Relaxed surfaces of TiO2 (Imma)

Miller indices refer to the conventional cell with roughly a = 3.8 Å, b = 5.9 Å, c = 9.0 Å. A slab's termination, or an adsorbate's site, needn't be the most stable one. Unless it was free, the lattice is the bulk crystal's, which may come from another functional.

A (101) slab (24 O and 12 Ti atoms), relaxed in r2SCAN+U:
36
Lattice="3.1867 5.1032 0 -8.1724 5.1032 0 0 0 24.004" pbc="T T F"
O -6.558 5.896 7.406
O -0.905 5.862 7.411
O -1.104 0.7 8.339
O -5.185 3.242 8.362
O 0.456 3.241 8.389
Ti -5.269 5.072 8.354
Ti 0.405 5.067 8.354
O -3.613 5.837 8.386
Ti 0.481 1.465 8.761
Ti -2.005 6.584 8.771
O -6.229 5.633 9.8
O -0.513 5.685 9.804
O 0.073 1.708 10.795
O -2.408 6.822 10.798
Ti -6.64 5.916 11.72
Ti -0.956 5.918 11.726
O -0.961 4.132 12
O -5.035 6.696 11.993
O 0.655 6.676 12.027
O -3.44 9.236 12.013
Ti -0.932 2.353 12.303
Ti -3.429 7.457 12.299
O 0.539 1.455 13.23
O -1.964 6.553 13.235
O -1.344 2.607 14.225
O -3.853 7.705 14.219
Ti 0.136 1.69 15.26
Ti -2.363 6.784 15.252
O -2.365 5.018 15.645
Ti -2.29 3.19 15.672
O -8.024 5.026 15.656
O -0.763 7.528 15.665
O -6.446 7.552 15.675
Ti -4.776 8.299 15.674
O -0.989 2.386 16.617
O -3.475 7.49 16.614

A (101) slab (24 O and 12 Ti atoms), relaxed in r2SCAN+U:
36
Lattice="3.1867 5.1032 0 -8.1724 5.1032 0 0 0 24.004" pbc="T T F"
O -6.563 5.889 6.161
O -0.899 5.864 6.16
O -1.11 0.707 7.102
O 0.458 3.238 7.13
Ti -5.276 5.066 7.106
Ti 0.404 5.066 7.105
O -3.606 5.813 7.129
O -2.03 8.339 7.101
Ti 0.477 1.468 7.518
Ti -2.011 6.579 7.516
O -6.23 5.621 8.558
O -0.513 5.683 8.556
O 0.085 1.715 9.538
O -2.406 6.823 9.538
Ti -0.994 5.836 10.468
Ti -6.581 5.982 10.469
O -1.167 4.055 10.66
O -5.058 6.921 10.666
O -6.39 4.209 10.843
O 0.681 6.45 10.842
Ti -0.98 2.281 11.037
Ti -3.381 7.531 11.038
O 0.525 1.442 11.968
O -1.971 6.541 11.967
O -1.329 2.647 12.948
O -3.86 7.691 12.949
Ti 0.133 1.692 13.989
Ti -2.365 6.789 13.989
Ti -2.286 3.199 14.4
O -8.025 5.026 14.379
O -2.35 5.028 14.404
O -6.45 7.553 14.404
O -0.767 7.551 14.375
Ti -4.779 8.302 14.401
O -0.998 2.377 15.345
O -3.475 7.505 15.346

A (101) slab with H2O added as an adsorbate (2 H, 25 O and 12 Ti atoms), relaxed in r2SCAN+U with the first 12 atoms held:
39
Lattice="3.1867 5.1032 0 -8.1724 5.1032 0 0 0 24.004" pbc="T T F"
O -6.563 5.889 6.161
O -0.899 5.864 6.16
O -1.11 0.707 7.102
O 0.458 3.238 7.13
Ti -5.276 5.066 7.106
Ti 0.404 5.066 7.105
O -3.606 5.813 7.129
O -2.03 8.339 7.101
Ti 0.477 1.468 7.518
Ti -2.011 6.579 7.516
O -6.23 5.621 8.558
O -0.513 5.683 8.556
O 0.096 1.734 9.522
O -2.393 6.852 9.565
Ti -6.633 5.875 10.461
Ti -0.882 6.038 10.467
O -2.557 1.9 10.64
O -0.676 4.255 10.826
O -4.991 6.56 10.794
O -3.543 9.207 10.787
Ti -0.872 2.481 11.004
Ti -3.437 7.425 11.11
O 0.551 1.502 11.931
O -1.918 6.567 11.997
O -1.345 2.593 12.93
O -3.824 7.661 13.032
Ti 0.18 1.647 13.9
Ti -2.321 6.772 14.023
O -7.966 4.991 14.256
O -6.392 7.45 14.339
Ti -2.232 3.166 14.407
O -2.285 4.995 14.418
O -0.711 7.526 14.432
Ti -4.758 8.27 14.537
O -0.916 2.332 15.336
O -3.398 7.454 15.406
H 1.557 3.463 16.502
H 2.362 4.779 16.475
O -5.716 8.921 16.501

A (101) slab with H2O added as an adsorbate (2 H, 25 O and 12 Ti atoms), relaxed in r2SCAN+U with the first 12 atoms held:
39
Lattice="3.1867 5.1032 0 -8.1724 5.1032 0 0 0 24.004" pbc="T T F"
O -6.563 5.889 6.161
O -0.899 5.864 6.16
O -1.11 0.707 7.102
O 0.458 3.238 7.13
Ti -5.276 5.066 7.106
Ti 0.404 5.066 7.105
O -3.606 5.813 7.129
O -2.03 8.339 7.101
Ti 0.477 1.468 7.518
Ti -2.011 6.579 7.516
O -6.23 5.621 8.558
O -0.513 5.683 8.556
O 0.043 1.648 9.52
O -2.444 6.771 9.564
Ti -6.687 5.787 10.456
Ti -1.046 5.779 10.463
O -1.236 3.99 10.565
O -3.609 9.116 10.697
O 0.63 6.397 10.881
O -5.049 6.468 10.872
Ti -1.035 2.233 10.998
Ti -3.493 7.343 11.108
O 0.451 1.347 11.927
O -2.021 6.403 11.995
O -1.28 2.695 12.912
O -3.783 7.726 13.017
Ti 0.204 1.676 13.884
Ti -2.328 6.754 14.013
O -6.397 7.566 14.233
O -7.844 5.036 14.34
O -0.712 7.521 14.347
Ti -2.229 3.169 14.389
O -2.282 4.989 14.478
Ti -4.729 8.315 14.527
O -0.93 2.306 15.315
O -3.408 7.436 15.394
H 2.38 4.797 16.426
H 1.536 3.504 16.482
O -5.728 8.936 16.474

A (101) slab with NH3 added as an adsorbate (3 H, 1 N, 24 O and 12 Ti atoms), relaxed in r2SCAN+U with the first 12 atoms held:
40
Lattice="3.1867 5.1032 0 -8.1724 5.1032 0 0 0 24.004" pbc="T T F"
O -6.563 5.889 6.161
O -0.899 5.864 6.16
O -1.11 0.707 7.102
O 0.458 3.238 7.13
Ti -5.276 5.066 7.106
Ti 0.404 5.066 7.105
O -3.606 5.813 7.129
O -2.03 8.339 7.101
Ti 0.477 1.468 7.518
Ti -2.011 6.579 7.516
O -6.23 5.621 8.558
O -0.513 5.683 8.556
O 0.095 1.731 9.521
O -2.396 6.849 9.566
Ti -6.64 5.862 10.461
Ti -0.883 6.042 10.467
O -2.561 1.913 10.628
O -0.67 4.257 10.827
O -4.989 6.526 10.812
O -3.575 9.194 10.77
Ti -0.874 2.483 10.997
Ti -3.445 7.415 11.115
O 0.542 1.494 11.929
O -1.914 6.566 11.997
O -1.356 2.587 12.92
O -3.811 7.675 13.029
Ti 0.166 1.65 13.894
Ti -2.318 6.785 14.022
O -6.396 7.445 14.315
O -4.821 10.096 14.258
O -3.902 2.443 14.446
Ti -2.234 3.181 14.396
O -2.284 5.006 14.419
Ti -4.776 8.276 14.537
O -0.912 2.363 15.328
O -3.399 7.452 15.408
H 1.579 3.485 16.635
N -5.605 8.815 16.603
H 2.665 4.706 16.775
H -5.129 8.306 17.338

A (101) slab with NH3 added as an adsorbate (3 H, 1 N, 24 O and 12 Ti atoms), relaxed in r2SCAN+U with the first 12 atoms held:
40
Lattice="3.1867 5.1032 0 -8.1724 5.1032 0 0 0 24.004" pbc="T T F"
O -6.563 5.889 6.161
O -0.899 5.864 6.16
O -1.11 0.707 7.102
O 0.458 3.238 7.13
Ti -5.276 5.066 7.106
Ti 0.404 5.066 7.105
O -3.606 5.813 7.129
O -2.03 8.339 7.101
Ti 0.477 1.468 7.518
Ti -2.011 6.579 7.516
O -6.23 5.621 8.558
O -0.513 5.683 8.556
O 0.01 1.605 9.539
O -2.439 6.755 9.55
Ti -6.746 5.74 10.447
Ti -1.058 5.732 10.47
O -3.719 9.066 10.549
O -1.195 3.937 10.572
O -5.08 6.406 10.899
O 0.586 6.392 10.926
Ti -3.531 7.306 11.046
Ti -1.045 2.187 11.053
O 0.441 1.273 11.97
O -2.132 6.262 11.967
O -3.67 7.924 12.896
O -1.292 2.65 12.95
H -4.403 4.475 13.054
H -5.286 5.829 13.136
N -4.519 5.336 13.581
Ti 0.186 1.695 13.974
Ti -2.444 6.559 13.984
O -6.411 7.671 14.226
O -0.828 7.468 14.251
Ti -4.683 8.348 14.342
Ti -2.297 3.061 14.43
H -4.849 5.049 14.498
O -7.792 5.06 14.474
O -2.116 4.862 14.621
O -1.005 2.198 15.338
O -3.517 7.38 15.312

A (101) slab with NH3 added as an adsorbate (3 H, 1 N, 24 O and 12 Ti atoms), relaxed in r2SCAN+U with the first 12 atoms held:
40
Lattice="3.1867 5.1032 0 -8.1724 5.1032 0 0 0 24.004" pbc="T T F"
O -6.563 5.889 6.161
O -0.899 5.864 6.16
O -1.11 0.707 7.102
O 0.458 3.238 7.13
Ti -5.276 5.066 7.106
Ti 0.404 5.066 7.105
O -3.606 5.813 7.129
O -2.03 8.339 7.101
Ti 0.477 1.468 7.518
Ti -2.011 6.579 7.516
O -6.23 5.621 8.558
O -0.513 5.683 8.556
O 0.042 1.649 9.519
O -2.441 6.778 9.566
Ti -6.686 5.794 10.458
Ti -1.046 5.782 10.462
O -1.246 3.993 10.556
O -3.602 9.123 10.714
O 0.633 6.395 10.884
O -5.048 6.477 10.862
Ti -1.035 2.239 10.994
Ti -3.491 7.347 11.113
O 0.457 1.369 11.927
O -2.017 6.402 11.996
O -1.282 2.709 12.907
O -3.795 7.699 13.023
Ti 0.19 1.687 13.885
Ti -2.339 6.75 14.015
O -7.864 5.036 14.315
O -0.721 7.518 14.348
O -6.418 7.588 14.251
Ti -2.243 3.17 14.379
O -2.308 4.989 14.495
Ti -4.745 8.325 14.532
O -0.96 2.299 15.312
O -3.398 7.45 15.402
H 2.308 4.722 16.59
N -5.586 8.848 16.6
H 1.764 3.19 16.807
H -4.903 8.71 17.336
